Relaxed structures from a DFT study of interstitial Cr at the 90° Shockley partial in Si (Fd-3m)

They can include metastable forms and reference structures, such as a clean host or a free molecule. Learned potentials proposed many of the starting structures, and made any amorphous part.

The defect in the dipole's cell (CrSi576, charge +1, net moment 5 μB), relaxed in r2SCAN:
577
Lattice="18.8433 -18.9121 -0.0004 21.0148 18.9121 -0.0003 0 0 15.3992" pbc="T T T"
Si 16.461 -12.986 0.049
Si 23.085 -12.99 0.045
Si 18.676 -12.199 0.041
Si 25.257 -12.157 0.036
Si 11.931 -9.845 0.034
Si 14.17 -9.046 0
Si 9.706 -5.787 0.048
Si 30.719 5.813 0.038
Si 26.252 9.062 -0.002
Si 28.492 9.861 0.031
Si 15.173 12.167 0.031
Si 21.756 12.212 0.04
Si 17.347 12.996 0.041
Si 23.97 12.999 0.049
Si 21.012 -16.151 0.105
Si 16.569 -15.344 0.095
Si 7.475 -6.653 0.052
Si 9.696 -3.37 0.069
Si 31.781 -2.904 0.109
Si 5.07 -2.747 0.111
Si 35.375 2.759 0.103
Si 8.648 2.898 0.128
Si 30.728 3.401 0.05
Si 4.344 3.569 0.103
Si 32.953 6.668 0.051
Si 17.255 15.347 0.093
Si 23.874 15.359 0.095
Si 19.43 16.159 0.102
Si 37.972 -0.395 0.188
Si 2.487 0.404 0.197
Si 35.724 0.408 0.237
Si 4.743 -0.392 0.264
Si 31.362 -0.62 0.499
Si 9.091 0.62 0.534
Si 29.061 -0.625 1.414
Si 11.359 0.629 1.423
Si 15.739 -0.395 1.687
Si 22.392 -0.386 1.743
Si 18 0.397 1.748
Si 24.648 0.414 1.664
Si 26.37 -5.922 1.841
Si 26.43 -3.582 1.799
Si 13.147 -3.473 1.823
Si 19.893 -3.542 1.822
Si 28.65 -2.902 1.797
Si 15.446 -2.741 1.816
Si 22.128 -2.737 1.809
Si 18.28 2.746 1.811
Si 24.945 2.757 1.807
Si 11.775 2.911 1.782
Si 27.237 3.494 1.799
Si 13.989 3.597 1.799
Si 20.515 3.553 1.822
Si 14.052 5.936 1.84
Si 15.294 -9.837 1.93
Si 21.948 -9.842 1.916
Si 28.521 -9.795 1.862
Si 17.527 -9.054 1.917
Si 24.144 -9.036 1.905
Si 30.74 -6.785 1.857
Si 17.556 -6.691 1.874
Si 24.163 -6.691 1.863
Si 13.084 -5.854 1.879
Si 19.789 -5.901 1.864
Si 20.626 5.911 1.863
Si 27.325 5.873 1.874
Si 29.584 6.635 1.946
Si 16.257 6.704 1.862
Si 22.858 6.704 1.872
Si 9.687 6.8 1.858
Si 16.281 9.048 1.904
Si 22.896 9.066 1.916
Si 11.905 9.81 1.862
Si 25.128 9.85 1.929
Si 18.478 9.853 1.915
Si 17.704 -16.141 2.029
Si 19.9 -15.347 2.022
Si 13.095 -13.014 1.983
Si 19.79 -12.991 1.973
Si 15.325 -12.208 1.969
Si 21.987 -12.196 1.963
Si 10.814 -9.025 1.959
Si 10.827 -6.619 1.961
Si 32.922 -5.984 1.962
Si 6.319 -5.885 1.983
Si 32.868 -3.652 2.024
Si 6.247 -3.513 2.023
Si 35.007 -2.779 2.034
Si 8.467 -2.648 2.03
Si 31.994 2.695 1.994
Si 5.441 2.769 2.039
Si 34.223 3.525 2.029
Si 7.569 3.662 2.041
Si 7.508 5.994 1.967
Si 29.607 9.04 1.958
Si 18.445 12.207 1.962
Si 25.107 12.22 1.969
Si 20.642 13.003 1.971
Si 20.541 15.358 2.021
Si 22.737 16.152 2.028
Si 1.418 -0.399 2.117
Si 39.026 0.411 2.115
Si 34.725 -0.426 2.205
Si 5.809 0.423 2.213
Si 32.47 0.284 2.314
Si 8.088 -0.311 2.393
Cr 30.178 1.103 3.004
Si 12.372 -0.304 3.417
Si 27.884 0.285 3.492
Si 25.631 -0.421 3.595
Si 14.665 0.407 3.587
Si 29.65 -3.752 3.742
Si 16.548 -3.539 3.747
Si 23.18 -3.541 3.741
Si 18.809 -2.751 3.744
Si 25.403 -2.767 3.719
Si 12.024 -2.646 3.74
Si 19.074 -0.399 3.68
Si 21.328 0.411 3.68
Si 14.995 2.75 3.716
Si 28.303 2.691 3.746
Si 21.599 2.762 3.744
Si 17.216 3.541 3.74
Si 23.859 3.554 3.747
Si 10.773 3.759 3.733
Si 18.638 -9.842 3.848
Si 25.225 -9.823 3.835
Si 20.852 -9.051 3.836
Si 27.422 -9.049 3.79
Si 14.196 -6.667 3.808
Si 20.877 -6.694 3.794
Si 27.423 -6.729 3.77
Si 29.644 -6.058 3.772
Si 16.451 -5.902 3.794
Si 23.091 -5.895 3.783
Si 17.321 5.897 3.782
Si 23.964 5.915 3.793
Si 10.779 6.064 3.771
Si 12.998 6.741 3.769
Si 19.535 6.701 3.793
Si 26.218 6.68 3.808
Si 13.002 9.061 3.789
Si 19.57 9.059 3.835
Si 15.198 9.835 3.833
Si 21.785 9.852 3.846
Si 16.571 -15.345 3.948
Si 16.46 -12.986 3.902
Si 23.085 -12.99 3.895
Si 18.675 -12.201 3.892
Si 25.257 -12.157 3.886
Si 11.929 -9.847 3.884
Si 14.17 -9.048 3.851
Si 7.475 -6.654 3.903
Si 9.706 -5.787 3.898
Si 9.696 -3.371 3.918
Si 30.709 5.826 3.887
Si 32.955 6.664 3.903
Si 26.253 9.061 3.85
Si 28.492 9.859 3.883
Si 15.172 12.169 3.884
Si 21.756 12.212 3.891
Si 17.347 12.997 3.895
Si 23.97 12.999 3.9
Si 23.874 15.359 3.946
Si 21.012 -16.151 3.956
Si 31.784 -2.91 3.963
Si 5.07 -2.748 3.961
Si 2.487 0.404 4.048
Si 35.378 2.757 3.975
Si 8.648 2.898 3.978
Si 30.769 3.417 3.953
Si 4.344 3.569 3.953
Si 17.254 15.348 3.957
Si 19.428 16.16 3.956
Si 4.743 -0.392 4.114
Si 37.967 -0.394 4.052
Si 35.715 0.406 4.134
Si 31.367 -0.645 4.404
Si 9.091 0.62 4.383
Si 29.041 -0.614 5.294
Si 11.36 0.629 5.272
Si 15.739 -0.395 5.537
Si 28.645 -2.907 5.64
Si 22.387 -0.387 5.607
Si 18.001 0.396 5.599
Si 24.64 0.414 5.566
Si 11.775 2.911 5.632
Si 13.989 3.597 5.649
Si 28.52 -9.797 5.712
Si 30.739 -6.788 5.709
Si 17.557 -6.691 5.724
Si 24.161 -6.694 5.714
Si 13.084 -5.854 5.729
Si 19.789 -5.901 5.715
Si 26.368 -5.926 5.691
Si 26.426 -3.587 5.655
Si 13.147 -3.473 5.672
Si 19.892 -3.542 5.674
Si 15.447 -2.741 5.666
Si 22.127 -2.738 5.666
Si 18.28 2.745 5.661
Si 24.955 2.757 5.67
Si 27.254 3.498 5.711
Si 20.515 3.552 5.674
Si 14.052 5.936 5.689
Si 20.626 5.911 5.713
Si 27.331 5.876 5.732
Si 16.257 6.705 5.711
Si 22.858 6.703 5.724
Si 9.686 6.799 5.708
Si 11.904 9.808 5.713
Si 13.096 -13.012 5.838
Si 19.789 -12.992 5.823
Si 15.323 -12.206 5.82
Si 21.987 -12.197 5.814
Si 15.295 -9.836 5.781
Si 21.947 -9.843 5.767
Si 17.527 -9.053 5.767
Si 10.815 -9.025 5.811
Si 24.143 -9.037 5.755
Si 10.827 -6.619 5.811
Si 32.918 -5.982 5.813
Si 6.319 -5.886 5.833
Si 7.508 5.993 5.817
Si 29.591 6.631 5.816
Si 16.281 9.048 5.754
Si 29.61 9.038 5.809
Si 22.896 9.066 5.766
Si 25.128 9.85 5.78
Si 18.477 9.853 5.766
Si 18.445 12.206 5.814
Si 25.107 12.22 5.819
Si 20.642 13.003 5.822
Si 17.705 -16.141 5.882
Si 19.9 -15.347 5.873
Si 32.864 -3.65 5.889
Si 6.247 -3.513 5.873
Si 34.995 -2.763 5.888
Si 8.467 -2.648 5.88
Si 31.99 2.667 5.905
Si 5.441 2.769 5.889
Si 34.206 3.531 5.885
Si 7.568 3.662 5.89
Si 20.54 15.358 5.873
Si 22.736 16.152 5.879
Si 1.421 -0.4 5.968
Si 39.03 0.412 5.971
Si 34.63 -0.418 6.068
Si 5.808 0.422 6.062
Si 8.088 -0.311 6.243
Si 32.35 0.323 6.256
Si 12.372 -0.304 7.267
Si 28.033 0.32 7.284
Si 25.741 -0.398 7.446
Si 14.665 0.407 7.437
Si 19.07 -0.399 7.533
Si 21.322 0.412 7.539
Si 27.422 -9.049 7.639
Si 20.882 -6.69 7.644
Si 27.424 -6.729 7.621
Si 29.643 -6.054 7.622
Si 16.451 -5.901 7.644
Si 23.096 -5.887 7.634
Si 29.652 -3.749 7.59
Si 16.547 -3.539 7.598
Si 23.196 -3.531 7.592
Si 18.808 -2.751 7.596
Si 25.418 -2.741 7.571
Si 12.024 -2.646 7.589
Si 28.403 2.656 7.602
Si 14.994 2.75 7.566
Si 21.598 2.762 7.596
Si 17.216 3.54 7.59
Si 23.858 3.554 7.603
Si 10.773 3.759 7.582
Si 17.321 5.897 7.631
Si 23.965 5.915 7.644
Si 10.779 6.064 7.621
Si 12.997 6.74 7.619
Si 19.535 6.7 7.643
Si 13.002 9.06 7.64
Si 23.085 -12.991 7.745
Si 18.675 -12.2 7.742
Si 25.257 -12.157 7.735
Si 11.931 -9.846 7.735
Si 18.639 -9.84 7.698
Si 25.225 -9.824 7.685
Si 14.17 -9.047 7.701
Si 20.854 -9.048 7.686
Si 14.197 -6.666 7.658
Si 9.706 -5.787 7.748
Si 30.721 5.8 7.749
Si 26.218 6.683 7.663
Si 19.57 9.058 7.686
Si 26.253 9.063 7.701
Si 15.198 9.836 7.683
Si 21.785 9.852 7.697
Si 28.493 9.859 7.734
Si 15.171 12.17 7.733
Si 21.756 12.212 7.741
Si 17.344 13.001 7.744
Si 23.97 12.999 7.75
Si 21.012 -16.151 7.807
Si 16.568 -15.345 7.8
Si 16.46 -12.987 7.751
Si 7.476 -6.654 7.752
Si 9.696 -3.371 7.768
Si 31.778 -2.886 7.824
Si 5.07 -2.748 7.811
Si 35.375 2.758 7.821
Si 8.647 2.898 7.828
Si 30.732 3.386 7.777
Si 4.344 3.569 7.804
Si 32.952 6.667 7.755
Si 17.249 15.352 7.804
Si 23.874 15.359 7.796
Si 19.424 16.161 7.805
Si 37.954 -0.394 7.897
Si 2.488 0.404 7.899
Si 4.744 -0.392 7.964
Si 35.697 0.402 7.966
Si 31.333 -0.61 8.238
Si 9.091 0.62 8.232
Si 29.062 -0.618 9.128
Si 11.359 0.629 9.121
Si 15.738 -0.395 9.388
Si 24.668 0.408 9.393
Si 26.368 -5.925 9.541
Si 26.43 -3.586 9.502
Si 13.147 -3.472 9.523
Si 19.896 -3.541 9.524
Si 28.644 -2.9 9.486
Si 15.446 -2.74 9.517
Si 22.132 -2.734 9.513
Si 22.407 -0.385 9.451
Si 17.999 0.397 9.451
Si 18.279 2.746 9.512
Si 24.969 2.753 9.516
Si 11.774 2.911 9.482
Si 27.27 3.488 9.528
Si 13.988 3.598 9.498
Si 20.514 3.553 9.525
Si 14.051 5.936 9.539
Si 15.296 -9.836 9.63
Si 21.947 -9.843 9.616
Si 28.52 -9.797 9.562
Si 17.527 -9.053 9.617
Si 24.143 -9.037 9.605
Si 30.739 -6.788 9.558
Si 17.558 -6.69 9.574
Si 24.163 -6.693 9.563
Si 13.084 -5.853 9.579
Si 19.791 -5.899 9.564
Si 20.626 5.911 9.564
Si 27.337 5.868 9.579
Si 16.256 6.704 9.561
Si 22.859 6.704 9.574
Si 9.686 6.799 9.558
Si 16.281 9.048 9.602
Si 22.897 9.066 9.616
Si 11.903 9.808 9.562
Si 18.477 9.854 9.615
Si 25.128 9.85 9.63
Si 17.704 -16.141 9.731
Si 19.899 -15.347 9.723
Si 13.095 -13.014 9.685
Si 19.789 -12.992 9.672
Si 15.322 -12.207 9.67
Si 21.986 -12.197 9.663
Si 10.815 -9.023 9.66
Si 10.827 -6.619 9.661
Si 32.917 -5.982 9.663
Si 6.319 -5.885 9.682
Si 32.861 -3.651 9.734
Si 6.247 -3.513 9.722
Si 34.99 -2.759 9.736
Si 8.467 -2.648 9.729
Si 31.966 2.66 9.733
Si 5.441 2.769 9.739
Si 34.186 3.526 9.726
Si 7.569 3.662 9.74
Si 7.508 5.993 9.667
Si 29.595 6.633 9.659
Si 29.61 9.037 9.659
Si 18.443 12.208 9.662
Si 25.108 12.22 9.669
Si 20.641 13.004 9.671
Si 20.539 15.359 9.721
Si 22.735 16.153 9.728
Si 1.417 -0.4 9.816
Si 39.024 0.411 9.814
Si 34.626 -0.413 9.911
Si 5.811 0.423 9.912
Si 8.089 -0.311 10.092
Si 32.345 0.323 10.09
Si 12.37 -0.303 11.117
Si 28.044 0.318 11.119
Si 25.75 -0.395 11.289
Si 14.663 0.407 11.287
Si 29.651 -3.748 11.434
Si 16.549 -3.538 11.447
Si 23.199 -3.529 11.441
Si 18.81 -2.75 11.444
Si 25.421 -2.738 11.417
Si 12.023 -2.645 11.439
Si 19.077 -0.399 11.381
Si 21.333 0.41 11.382
Si 28.398 2.658 11.441
Si 14.993 2.75 11.415
Si 21.604 2.761 11.443
Si 17.214 3.541 11.439
Si 23.865 3.551 11.446
Si 10.773 3.759 11.433
Si 18.639 -9.84 11.547
Si 25.226 -9.823 11.535
Si 20.854 -9.047 11.536
Si 27.422 -9.049 11.489
Si 14.197 -6.666 11.508
Si 20.883 -6.689 11.494
Si 27.424 -6.729 11.469
Si 29.643 -6.052 11.47
Si 16.452 -5.901 11.494
Si 23.097 -5.886 11.483
Si 17.32 5.898 11.481
Si 23.967 5.914 11.492
Si 10.779 6.064 11.471
Si 12.997 6.741 11.469
Si 19.534 6.701 11.492
Si 26.221 6.68 11.507
Si 13.001 9.061 11.49
Si 19.57 9.059 11.534
Si 26.254 9.06 11.55
Si 15.199 9.833 11.532
Si 21.784 9.853 11.545
Si 16.562 -15.346 11.646
Si 16.46 -12.987 11.6
Si 23.085 -12.99 11.594
Si 18.675 -12.2 11.591
Si 25.257 -12.157 11.585
Si 11.931 -9.846 11.583
Si 14.17 -9.046 11.55
Si 7.475 -6.653 11.602
Si 9.706 -5.786 11.597
Si 9.696 -3.371 11.618
Si 30.728 3.385 11.615
Si 30.72 5.801 11.594
Si 32.951 6.667 11.602
Si 28.493 9.861 11.581
Si 15.172 12.166 11.58
Si 21.756 12.212 11.589
Si 17.344 13 11.592
Si 23.97 13 11.599
Si 17.247 15.352 11.649
Si 23.875 15.359 11.644
Si 21.013 -16.151 11.655
Si 31.778 -2.887 11.669
Si 5.071 -2.748 11.66
Si 37.954 -0.394 11.745
Si 2.489 0.405 11.745
Si 35.366 2.759 11.662
Si 8.648 2.898 11.678
Si 4.345 3.57 11.653
Si 19.423 16.161 11.654
Si 4.745 -0.392 11.812
Si 35.697 0.403 11.808
Si 31.336 -0.61 12.075
Si 9.09 0.62 12.083
Si 29.066 -0.617 12.968
Si 11.359 0.63 12.972
Si 15.738 -0.395 13.236
Si 24.673 0.408 13.237
Si 26.43 -3.585 13.348
Si 28.645 -2.897 13.332
Si 22.41 -0.385 13.299
Si 17.998 0.397 13.296
Si 11.775 2.911 13.332
Si 13.988 3.598 13.349
Si 28.52 -9.796 13.412
Si 30.737 -6.785 13.408
Si 17.559 -6.69 13.423
Si 24.163 -6.692 13.412
Si 13.085 -5.853 13.428
Si 19.791 -5.899 13.414
Si 26.369 -5.924 13.389
Si 13.147 -3.472 13.372
Si 19.897 -3.54 13.373
Si 15.446 -2.74 13.365
Si 22.133 -2.734 13.361
Si 18.278 2.746 13.359
Si 24.968 2.753 13.364
Si 27.269 3.488 13.37
Si 20.513 3.553 13.369
Si 14.051 5.936 13.389
Si 20.626 5.912 13.412
Si 27.336 5.867 13.427
Si 16.257 6.704 13.411
Si 22.858 6.704 13.42
Si 9.686 6.8 13.408
Si 11.903 9.81 13.413
Si 13.096 -13.012 13.532
Si 19.79 -12.991 13.522
Si 15.323 -12.206 13.518
Si 21.987 -12.196 13.513
Si 15.296 -9.836 13.479
Si 21.948 -9.842 13.466
Si 17.528 -9.053 13.467
Si 10.815 -9.023 13.509
Si 24.143 -9.036 13.455
Si 10.827 -6.619 13.51
Si 32.919 -5.989 13.51
Si 6.319 -5.885 13.532
Si 7.508 5.993 13.516
Si 29.593 6.637 13.502
Si 16.281 9.048 13.453
Si 29.609 9.04 13.507
Si 22.896 9.067 13.465
Si 18.477 9.853 13.464
Si 25.128 9.851 13.477
Si 18.445 12.206 13.509
Si 25.107 12.221 13.518
Si 20.642 13.002 13.52
Si 17.704 -16.141 13.576
Si 19.9 -15.346 13.571
Si 32.864 -3.659 13.574
Si 6.247 -3.513 13.572
Si 34.992 -2.763 13.584
Si 8.467 -2.648 13.58
Si 31.965 2.664 13.572
Si 5.441 2.769 13.589
Si 34.187 3.529 13.571
Si 7.569 3.662 13.59
Si 20.541 15.358 13.568
Si 22.737 16.152 13.576
Si 1.422 -0.399 13.662
Si 39.033 0.413 13.657
Si 34.632 -0.416 13.754
Si 5.808 0.422 13.762
Si 8.088 -0.31 13.943
Si 32.356 0.328 13.921
Si 12.372 -0.303 14.967
Si 28.05 0.32 14.961
Si 25.752 -0.398 15.134
Si 14.665 0.407 15.137
Si 19.072 -0.399 15.227
Si 21.324 0.411 15.223
Si 27.422 -9.048 15.339
Si 20.883 -6.689 15.343
Si 27.423 -6.728 15.319
Si 29.642 -6.05 15.322
Si 16.451 -5.901 15.343
Si 23.098 -5.886 15.332
Si 29.645 -3.744 15.284
Si 16.547 -3.539 15.296
Si 23.199 -3.53 15.29
Si 18.808 -2.75 15.292
Si 25.422 -2.74 15.264
Si 12.024 -2.645 15.289
Si 28.397 2.661 15.288
Si 14.995 2.75 15.265
Si 21.595 2.762 15.289
Si 17.216 3.541 15.289
Si 23.853 3.554 15.286
Si 10.773 3.759 15.283
Si 17.321 5.897 15.331
Si 23.963 5.916 15.34
Si 10.779 6.064 15.321
Si 12.998 6.741 15.319
Si 19.535 6.701 15.342
Si 13.002 9.061 15.339
Si 18.64 -9.84 15.397
Si 25.226 -9.823 15.384
Si 20.854 -9.047 15.386
Si 14.197 -6.666 15.357
Si 26.217 6.683 15.351
Si 19.57 9.059 15.384
Si 15.199 9.834 15.383
Si 21.785 9.852 15.395
